Relaxed surfaces of Sc4Ca3O8 (Cmcm)

Miller indices refer to the conventional cell with roughly a = 3.2 Å, b = 10.7 Å, c = 21.8 Å. A slab's termination, or an adsorbate's site, needn't be the most stable one. Unless it was free, the lattice is the bulk crystal's, which may come from another functional.

A (130) slab (30 Ca, 80 O and 40 Sc atoms), relaxed in r2SCAN with the first 58 atoms held:
150
Lattice="7.1339 0 0 0 21.6692 0 0 0 28.0495" pbc="T T F"
Sc 4.86 11.487 11.881
Sc 4.86 21.016 11.881
O 0.498 5.417 12.228
O 2.807 12.181 12.168
O 2.807 20.323 12.168
Ca 5.31 5.417 12.278
Ca 0.603 12.956 12.321
Ca 0.603 19.548 12.321
O 5.48 13.568 12.428
O 5.48 18.936 12.428
O 3.294 4.023 12.597
O 3.294 6.812 12.597
Sc 3.54 14.461 12.813
Sc 3.54 18.043 12.813
Sc 1.235 3.626 12.878
Sc 1.235 7.208 12.878
O 1.48 14.857 13.094
O 1.48 17.646 13.094
O 6.428 2.733 13.263
O 6.428 8.101 13.263
Ca 4.172 2.121 13.37
Ca 4.172 8.713 13.37
Ca 6.598 16.252 13.412
O 1.967 1.346 13.523
O 1.967 9.488 13.523
O 4.277 16.252 13.463
Sc 7.049 0.653 13.809
Sc 7.049 10.182 13.809
O 4.915 0 14.025
O 4.915 10.835 14.025
Sc 2.782 11.487 14.24
Sc 2.782 21.016 14.24
O 0.729 12.181 14.527
O 0.729 20.323 14.527
Ca 3.232 5.417 14.637
O 5.553 5.417 14.587
Ca 5.658 12.956 14.68
Ca 5.658 19.548 14.68
O 3.402 13.568 14.787
O 3.402 18.936 14.787
O 1.216 4.023 14.956
O 1.216 6.812 14.956
Sc 6.29 3.626 15.237
Sc 6.29 7.208 15.237
Sc 1.461 14.461 15.172
Sc 1.461 18.043 15.172
O 6.536 14.857 15.453
O 6.536 17.646 15.453
O 4.35 2.733 15.622
O 4.35 8.101 15.622
Ca 2.093 2.121 15.729
Ca 2.093 8.713 15.729
O 2.199 16.252 15.822
Ca 4.52 16.252 15.771
O 7.023 1.346 15.882
O 7.023 9.488 15.882
Sc 4.97 0.653 16.168
Sc 4.97 10.182 16.168
Ca 2.131 5.417 7.634
O 4.547 5.417 7.582
O 0.231 3.945 8.11
O 0.231 6.89 8.11
Sc 5.35 3.713 8.224
Sc 5.35 7.122 8.224
Ca 1.208 1.97 8.344
Ca 1.208 8.865 8.344
O 3.484 2.647 8.61
O 3.484 8.188 8.61
O 6.14 1.194 8.892
O 6.14 9.64 8.892
Sc 4.138 0.701 9.136
Sc 4.138 10.133 9.136
O 1.951 0.014 9.428
O 1.951 10.821 9.428
Sc 6.894 11.515 9.602
Ca 2.67 13.027 9.623
Ca 2.67 19.476 9.623
Sc 6.894 20.989 9.602
O 2.534 5.417 9.849
O 4.87 12.102 9.803
O 4.87 20.401 9.803
Ca 0.225 5.417 9.952
O 0.327 13.455 10.105
O 0.327 19.049 10.105
O 5.313 4.031 10.247
O 5.313 6.804 10.247
Sc 3.249 3.612 10.507
Sc 3.249 7.223 10.507
Sc 5.602 14.414 10.483
Sc 5.602 18.089 10.483
O 3.522 14.748 10.791
O 3.522 17.755 10.791
O 1.388 2.688 10.902
O 1.388 8.147 10.902
O 6.402 16.252 10.938
Ca 6.29 2.156 10.993
Ca 6.29 8.678 10.993
Ca 1.684 16.252 10.98
O 4.054 1.318 11.155
O 4.054 9.516 11.155
Sc 2.006 0.641 11.46
Sc 2.006 10.194 11.46
O 7.008 0.01 11.647
O 7.008 10.825 11.647
O 2.822 10.845 16.402
O 2.822 21.659 16.402
Sc 0.691 11.475 16.59
Sc 0.691 21.029 16.59
O 5.776 12.153 16.894
O 5.776 20.351 16.894
Ca 1.012 5.417 17.069
O 3.428 5.417 17.111
Ca 3.54 12.991 17.056
O 1.308 13.522 17.147
O 1.308 18.981 17.147
Ca 3.54 19.513 17.056
O 6.308 3.914 17.259
O 6.308 6.921 17.259
Sc 6.581 14.446 17.542
Sc 6.581 18.057 17.542
Sc 4.228 3.58 17.567
Sc 4.228 7.255 17.567
O 4.517 14.865 17.802
O 4.517 17.639 17.802
O 2.369 2.62 17.945
O 2.369 8.214 17.945
Ca 2.472 16.252 18.098
O 4.96 1.268 18.246
O 4.96 9.567 18.246
O 0.162 16.252 18.2
Sc 2.936 0.68 18.448
Ca 0.027 2.193 18.427
Ca 0.027 8.642 18.427
Sc 2.936 10.154 18.448
O 0.745 10.848 18.622
O 0.745 21.656 18.622
Sc 5.692 11.536 18.914
Sc 5.692 20.968 18.914
O 3.69 12.029 19.158
O 3.69 20.475 19.158
O 6.346 13.481 19.439
O 6.346 19.022 19.439
Ca 1.488 12.805 19.706
Ca 1.488 19.699 19.706
Sc 4.48 14.547 19.825
Sc 4.48 17.956 19.825
O 2.466 14.779 19.939
O 2.466 17.725 19.939
Ca 0.565 16.252 20.416
O 5.283 16.252 20.467

A (130) slab (30 Ca, 80 O and 40 Sc atoms), relaxed in r2SCAN:
150
Lattice="7.1339 0 0 0 21.6692 0 0 0 26.815" pbc="T T F"
Sc 1.876 12.044 7.374
Ca 4.958 12.979 7.746
Sc 1.829 20.682 7.773
O 3.622 11.179 7.87
Ca 4.875 19.509 7.894
O 4.51 5.464 8.136
O 7.099 20.009 8.111
Ca 2.103 5.451 8.199
O 0.042 12.451 8.158
O 2.492 13.717 8.337
O 2.49 18.883 8.308
O 0.173 4.031 8.644
O 0.213 6.892 8.693
Sc 5.305 3.759 8.773
Sc 5.344 7.142 8.802
Sc 0.56 14.473 8.763
Sc 0.533 18.044 8.754
Ca 1.169 2.109 8.909
Ca 1.206 8.835 8.872
O 5.593 14.711 9.049
Ca 3.745 16.166 9.046
O 5.597 17.684 9.005
O 3.442 2.736 9.153
O 3.467 8.181 9.174
O 1.39 16.259 9.255
O 6.113 1.234 9.427
Sc 4.089 0.737 9.525
O 6.131 9.616 9.458
Sc 4.107 10.163 9.508
O 1.921 21.639 9.767
Sc 6.981 11.502 10.006
Sc 6.923 20.994 10.027
O 1.921 10.76 10.097
O 4.91 20.331 10.304
O 2.501 5.43 10.419
O 4.971 12.058 10.399
Ca 2.796 12.906 10.448
Ca 0.191 5.42 10.539
Ca 2.768 19.52 10.488
O 0.482 13.566 10.688
O 0.452 18.88 10.651
O 5.276 4.04 10.809
O 5.286 6.811 10.821
Sc 3.221 3.613 11.049
Sc 5.609 18.004 11.018
Sc 3.229 7.224 11.067
Sc 5.635 14.448 11.057
O 3.591 14.797 11.333
O 3.582 17.604 11.31
O 1.343 2.675 11.404
Ca 6.232 2.13 11.513
O 1.369 8.133 11.505
Ca 6.269 8.693 11.555
Ca 1.626 16.21 11.569
O 4.021 1.283 11.671
O 4.053 9.539 11.747
O 6.418 16.226 11.665
Sc 1.954 0.631 11.925
Sc 2.007 10.133 12.07
O 7.042 10.814 12.218
O 6.983 21.649 12.177
Sc 4.878 21.002 12.386
Sc 4.897 11.464 12.514
O 2.802 20.333 12.686
O 0.444 5.382 12.822
O 2.833 12.134 12.753
Ca 5.225 5.403 12.852
Ca 0.65 12.927 12.923
Ca 0.606 19.515 12.86
O 5.512 13.516 13.019
O 5.484 18.928 12.994
O 3.236 3.997 13.138
O 3.256 6.803 13.149
Sc 1.207 3.571 13.428
Sc 3.568 14.405 13.387
Sc 3.568 18.001 13.363
Sc 1.207 7.167 13.452
O 1.539 14.831 13.677
O 1.519 17.638 13.666
O 6.396 2.681 13.796
O 6.424 8.093 13.821
Ca 4.124 2.092 13.892
Ca 4.169 8.68 13.955
O 4.331 16.216 13.993
Ca 6.684 16.238 13.963
O 1.941 1.299 14.062
O 1.973 9.498 14.129
Sc 7.012 0.629 14.301
Sc 7.031 10.168 14.429
O 4.926 10.815 14.638
O 4.866 21.649 14.597
Sc 2.768 20.967 14.745
Sc 2.82 11.465 14.89
O 5.491 5.392 15.15
O 0.754 12.118 15.144
O 0.722 20.373 15.068
Ca 3.148 5.376 15.246
Ca 5.677 12.964 15.302
O 3.405 18.967 15.31
Ca 5.64 19.528 15.26
O 3.432 13.51 15.411
O 1.184 3.962 15.482
O 1.193 6.77 15.505
Sc 1.545 18.059 15.748
Sc 6.274 3.613 15.758
Sc 6.3 7.169 15.797
Sc 1.554 14.447 15.766
O 6.633 14.875 16.006
O 6.622 17.646 15.994
O 4.293 2.731 16.127
O 4.323 8.045 16.164
Ca 2.006 8.686 16.327
Ca 4.583 16.255 16.276
O 6.937 1.224 16.416
Ca 1.978 2.072 16.367
O 2.273 16.265 16.396
O 6.999 9.496 16.511
O 2.853 21.595 16.718
Sc 4.927 0.668 16.809
Sc 4.985 10.16 16.788
O 2.854 10.805 17.048
Sc 0.685 11.572 17.29
Sc 0.668 20.998 17.307
O 5.796 12.068 17.388
O 5.777 20.451 17.357
O 3.385 5.424 17.56
O 1.308 19.016 17.641
O 1.332 13.57 17.662
O 6.316 3.876 17.766
Ca 1.03 5.331 17.769
O 6.312 6.849 17.81
Ca 3.605 12.944 17.906
Ca 3.568 19.67 17.943
Sc 6.603 14.593 18.042
Sc 6.564 17.977 18.013
Sc 4.215 3.638 18.052
Sc 4.241 7.21 18.061
O 4.562 17.726 18.122
O 4.602 14.866 18.171
O 2.283 2.882 18.478
O 2.285 8.048 18.507
Ca 2.671 16.286 18.616
O 4.733 1.616 18.657
O 4.809 9.174 18.704
O 0.265 16.299 18.679
O 1.153 0.344 18.945
Ca 7.034 8.674 18.921
Sc 2.946 9.848 19.042
Ca 6.95 2.145 19.069
Sc 2.899 1.209 19.441

A (001) slab (6 Ca, 16 O and 8 Sc atoms), relaxed in r2SCAN with the first 17 atoms held:
30
Lattice="3.144 0 0 1.572 5.3527 0 0 0 35.9142" pbc="T T F"
Sc 3.144 3.52 12.483
O 1.572 2.16 12.879
Ca 3.144 0.858 14.274
O 3.144 4.502 14.274
O 1.572 2.16 15.668
Sc 3.144 3.52 16.065
O 1.572 4.721 16.958
Ca 1.572 0.991 17.57
O 3.144 2.543 18.345
Sc 1.572 3.894 19.038
O 1.572 0 19.691
Sc 3.144 1.459 20.344
O 1.572 2.809 21.037
Ca 3.144 4.362 21.812
O 3.144 0.632 22.424
Sc 1.572 1.833 23.317
O 3.144 3.193 23.714
O 1.572 2.628 7.794
Sc 3.144 1.486 8.291
O 1.572 0.015 8.874
Sc 1.572 3.908 9.408
O 3.144 2.522 10.176
Ca 1.572 0.975 11.01
O 1.572 4.693 11.556
O 1.572 0.799 25.03
Ca 1.572 4.456 25.256
O 3.144 3.064 26.659
Sc 1.572 1.639 26.85
O 3.144 0.319 27.464
Ca 3.144 4.326 28.532

A (027) slab (24 Ca, 64 O and 32 Sc atoms), relaxed in r2SCAN with the first 49 atoms held:
120
Lattice="3.144 0 0 1.572 43.2838 0 0 0 28.177" pbc="T T F"
Sc 3.144 23.967 11.697
O 1.572 25.484 11.773
Ca 3.144 33.614 11.772
Ca 3.144 27.216 11.879
Sc 3.144 30.414 11.99
O 1.572 28.926 12.162
O 1.572 31.789 12.328
O 1.572 35.093 12.628
O 3.144 37.819 12.593
O 1.572 0.177 12.764
O 3.144 3.053 12.872
O 3.144 8.508 12.869
O 1.572 40.881 12.874
O 1.572 5.929 12.98
O 3.144 14.296 13.116
O 1.572 11.57 13.151
O 3.144 17.6 13.416
O 3.144 20.463 13.582
Sc 1.572 18.976 13.753
Ca 1.572 22.173 13.864
Ca 1.572 15.775 13.971
O 3.144 23.905 13.971
Sc 1.572 25.422 14.047
Ca 3.144 1.133 14.212
Sc 1.572 3.988 14.167
Ca 1.572 9.606 14.211
Sc 3.144 12.549 14.175
O 3.144 27.011 14.212
Sc 3.144 41.474 14.249
Sc 3.144 6.751 14.256
Sc 1.572 28.601 14.377
O 3.144 30.117 14.453
Ca 1.572 38.248 14.452
Ca 1.572 31.849 14.559
Sc 1.572 35.047 14.67
O 3.144 33.56 14.842
O 3.144 36.423 15.008
O 3.144 39.727 15.307
O 1.572 42.453 15.273
O 3.144 4.811 15.444
O 1.572 13.142 15.549
O 1.572 2.231 15.554
O 1.572 7.686 15.552
O 3.144 10.562 15.659
O 3.144 16.204 15.83
O 1.572 18.929 15.796
O 1.572 22.234 16.096
O 1.572 25.096 16.262
Sc 3.144 23.609 16.433
O 1.572 2.477 7.946
O 1.572 42.308 7.876
O 3.144 39.527 8.021
O 3.144 5.311 8.06
Ca 1.572 0.336 8.487
Sc 3.144 3.451 8.607
Ca 1.572 6.601 8.632
Sc 1.572 40.589 8.609
Sc 3.144 37.693 8.873
O 1.572 38.683 10.203
O 1.572 3.852 10.34
O 3.144 36.218 10.295
O 3.144 7.139 10.371
O 3.144 41.7 10.356
O 3.144 1.155 10.482
O 1.572 9.849 10.573
O 1.572 13.193 10.682
Ca 3.144 11.333 11.107
Sc 3.144 14.44 11.115
O 1.572 15.973 11.058
Ca 3.144 17.615 11.122
Ca 3.144 5.116 11.441
Sc 1.572 8.179 11.396
Sc 3.144 20.845 11.448
Sc 1.572 42.594 11.45
Sc 1.572 2.185 11.499
O 1.572 19.377 11.461
O 1.572 22.385 11.542
Sc 1.572 36.812 11.504
Ca 3.144 39.698 11.51
Ca 3.144 20.414 16.558
Ca 3.144 26.75 16.688
O 1.572 28.569 16.704
Sc 1.572 17.232 16.786
Sc 3.144 30.156 16.752
Sc 3.144 8.61 16.896
Sc 1.572 11.454 16.9
O 1.572 31.709 16.944
Sc 3.144 2.769 16.971
Sc 3.144 33.24 17.021
Ca 1.572 5.714 17.06
O 1.572 34.76 17.114
Ca 3.144 14.277 17.154
Ca 3.144 36.479 17.192
Ca 3.144 42.816 17.242
Sc 3.144 39.672 17.374
O 1.572 38.159 17.487
O 1.572 40.996 17.753
O 3.144 1.021 17.948
O 1.572 3.68 17.921
O 1.572 9.622 17.961
O 3.144 12.158 17.971
O 3.144 7.015 18.069
O 3.144 27.25 18.855
Sc 1.572 28.417 18.891
O 3.144 29.997 18.933
O 3.144 33.303 19.175
Ca 1.572 31.608 19.45
Sc 1.572 34.803 19.358
O 3.144 36.295 19.552
Sc 1.572 37.811 19.608
O 3.144 39.271 19.632
Ca 3.144 10.516 19.674
Sc 1.572 7.427 19.777
Sc 3.144 0.931 19.975
Ca 3.144 4.081 20.046
Ca 1.572 41.014 20.031
O 3.144 42.673 20.001
O 1.572 5.58 20.248
O 1.572 2.161 20.417
O 3.144 8.495 20.403

A (113) slab (24 Ca, 64 O and 32 Sc atoms), relaxed in r2SCAN with the first 46 atoms held:
120
Lattice="5.5788 0 0 2.6577 23.483 0 0 0 26.0851" pbc="T T F"
O 2.178 4.776 11.108
Sc 7.864 21.602 11.067
Ca 6.972 18.512 11.268
O 5.066 3.163 11.353
Sc 3.377 12.962 11.357
Ca 6.402 14.903 11.355
Ca 6.086 11.266 11.511
O 4.413 0.128 11.654
Sc 3.293 9.596 11.7
O 6.022 20.577 11.828
Sc 6.092 8.074 11.955
O 4.973 17.542 12.002
Ca 3.299 6.404 12.144
Ca 2.984 2.767 12.301
Sc 6.009 4.709 12.299
O 4.32 14.508 12.303
Ca 5.071 22.642 12.388
O 1.629 12.894 12.548
Sc 4.179 19.552 12.589
O 4.087 11.426 12.717
Sc 3.377 16.267 12.737
O 1.292 1.04 12.816
O 1.554 9.802 13.008
O 3.138 21.514 13.077
O 4.25 8.254 13.22
O 1.367 6.706 13.431
O 2.44 18.477 13.362
O 7.208 15.468 13.623
Sc 5.123 0.241 13.702
O 4.413 5.082 13.722
O 1.292 3.614 13.891
Sc 6.978 20.439 13.85
O 4.18 2 14.137
Sc 2.491 11.799 14.14
Ca 5.516 13.741 14.139
Ca 6.086 17.349 14.051
Ca 5.201 10.104 14.295
O 6.185 22.449 14.437
Sc 2.408 8.434 14.484
O 5.136 19.414 14.611
Sc 5.206 6.912 14.739
O 4.087 16.38 14.786
Ca 2.413 5.242 14.928
Ca 2.098 1.605 15.084
Sc 5.123 3.546 15.082
O 3.434 13.345 15.086
O 1.827 0.678 7.596
Ca 4.153 7.232 7.677
O 3.993 21.052 7.998
O 3.223 9.163 8.112
O 6.041 10.503 8.147
Ca 2.237 19.657 8.202
Sc 1.094 2.403 8.315
Ca 1.478 12.409 8.288
O 3.097 17.686 8.307
Sc 3.215 22.819 8.329
O 6.202 7.397 8.395
O 5.907 4.227 8.466
O 3.006 5.618 8.484
Ca 7.223 16.141 8.579
Sc 4.285 14.128 8.815
Sc 4.261 10.615 8.905
O 5.207 1.288 9.011
Sc 1.465 9.046 9.018
O 6.947 21.733 9.133
O 5.853 18.825 9.322
Ca 3.255 0.331 9.357
Sc 1.273 5.759 9.36
Ca 3.931 3.982 9.54
O 5.214 15.755 9.482
Sc 5.067 20.664 9.639
O 2.503 14 9.744
Sc 4.235 17.529 9.868
O 2.131 2.175 10.033
O 5.021 12.691 9.999
O 2.557 10.961 10.3
O 4.022 22.65 10.263
O 5.109 9.442 10.639
O 3.327 19.726 10.567
O 2.214 8.078 10.858
O 2.496 16.598 10.904
Sc 0.372 1.409 11.005
O 5.368 6.28 11.133
O 6.332 11.77 15.204
Ca 4.175 21.5 15.231
O 3.121 10.212 15.3
Sc 2.533 15.112 15.45
Sc 3.302 18.411 15.362
O 3.086 23.417 15.531
O 6.287 8.447 15.598
O 3.367 7.068 15.816
O 7.834 20.295 15.835
O 5.949 5.536 16.135
O 7.136 17.342 16.172
O 3.499 3.825 16.419
O 6.392 14.313 16.433
Sc 6.937 22.458 16.593
O 0.431 2.533 16.694
Sc 6.081 19.321 16.726
Ca 4.634 12.487 16.899
O 3.302 0.77 16.982
Sc 1.694 10.626 17.007
Ca 5.246 16.155 17.104
O 5.342 21.165 17.148
Sc 1.493 7.426 17.331
O 4.176 18.26 17.316
Sc 4.288 5.828 17.491
O 3.18 15.308 17.459
Sc 4.23 2.411 17.661
O 5.501 10.729 17.783
Ca 1.283 0.419 17.879
O 2.603 12.195 17.886
O 2.356 9.021 18.035
Ca 1.45 4.131 18.124
Sc 1.88 13.966 18.121
Sc 2.5 17.26 18.063
O 2.538 22.308 18.121
O 5.359 7.211 18.346
Ca 3.459 20.389 18.357
Ca 4.417 9.172 18.754
